Relaxed structures: TaV2

A uniaxial stress strained TaV2 along [100]. Positive strain is tensile. Indices refer to the conventional cell of the ordered crystal (Cmmm). On the cubic axes of the simpler crystal in which V and Ta aren't told apart, [100] is of the type <110>. The atoms and the rest of the lattice relaxed, so that the only stress is the imposed one.

TaV2 (Cmmm), -0.8% uniaxial strain along [100], relaxed in r2SCAN (VASP):
{"group": "Cmmm", "cell": {"a": 4.367, "b": 13.172, "c": 3.121}, "sites": [["Ta", "4i", 0, 0.334, 0], ["V", "2a", 0, 0, 0], ["V", "2c", 0, 0.5, 0.5], ["V", "4j", 0, 0.1553, 0.5]]}

TaV2 (Cmmm), -0.8% uniaxial strain along [100], relaxed in PBEsol (VASP):
{"group": "Cmmm", "cell": {"a": 4.332, "b": 13.064, "c": 3.092}, "sites": [["Ta", "4i", 0, 0.3343, 0], ["V", "2a", 0, 0, 0], ["V", "2c", 0, 0.5, 0.5], ["V", "4j", 0, 0.1564, 0.5]]}

TaV2 (Cmmm), +0.8% uniaxial strain along [100], relaxed in r2SCAN (VASP):
{"group": "Cmmm", "cell": {"a": 4.437, "b": 13.059, "c": 3.109}, "sites": [["Ta", "4i", 0, 0.3341, 0], ["V", "2a", 0, 0, 0], ["V", "2c", 0, 0.5, 0.5], ["V", "4j", 0, 0.1553, 0.5]]}

TaV2 (Cmmm), +0.8% uniaxial strain along [100], relaxed in PBEsol (VASP):
{"group": "Cmmm", "cell": {"a": 4.402, "b": 12.942, "c": 3.082}, "sites": [["Ta", "4i", 0, 0.3344, 0], ["V", "2a", 0, 0, 0], ["V", "2c", 0, 0.5, 0.5], ["V", "4j", 0, 0.1564, 0.5]]}

TaV2 (Cmmm), +1.6% uniaxial strain along [100], relaxed in r2SCAN (VASP):
{"group": "Cmmm", "cell": {"a": 4.472, "b": 12.997, "c": 3.104}, "sites": [["Ta", "4i", 0, 0.3341, 0], ["V", "2a", 0, 0, 0], ["V", "2c", 0, 0.5, 0.5], ["V", "4j", 0, 0.1554, 0.5]]}

TaV2 (Cmmm), +1.6% uniaxial strain along [100], relaxed in PBEsol (VASP):
{"group": "Cmmm", "cell": {"a": 4.437, "b": 12.873, "c": 3.079}, "sites": [["Ta", "4i", 0, 0.3343, 0], ["V", "2a", 0, 0, 0], ["V", "2c", 0, 0.5, 0.5], ["V", "4j", 0, 0.1564, 0.5]]}

TaV2 (Cmmm), +1.6% uniaxial strain along [100], other dimensions held, relaxed in r2SCAN (VASP):
{"group": "Cmmm", "cell": {"a": 4.472, "b": 13.12, "c": 3.114}, "sites": [["Ta", "4i", 0, 0.3341, 0], ["V", "2a", 0, 0, 0], ["V", "2c", 0, 0.5, 0.5], ["V", "4j", 0, 0.1553, 0.5]]}

TaV2 (Cmmm), +1.6% uniaxial strain along [100], other dimensions held, relaxed in PBEsol (VASP):
{"group": "Cmmm", "cell": {"a": 4.437, "b": 13.007, "c": 3.086}, "sites": [["Ta", "4i", 0, 0.3344, 0], ["V", "2a", 0, 0, 0], ["V", "2c", 0, 0.5, 0.5], ["V", "4j", 0, 0.1563, 0.5]]}
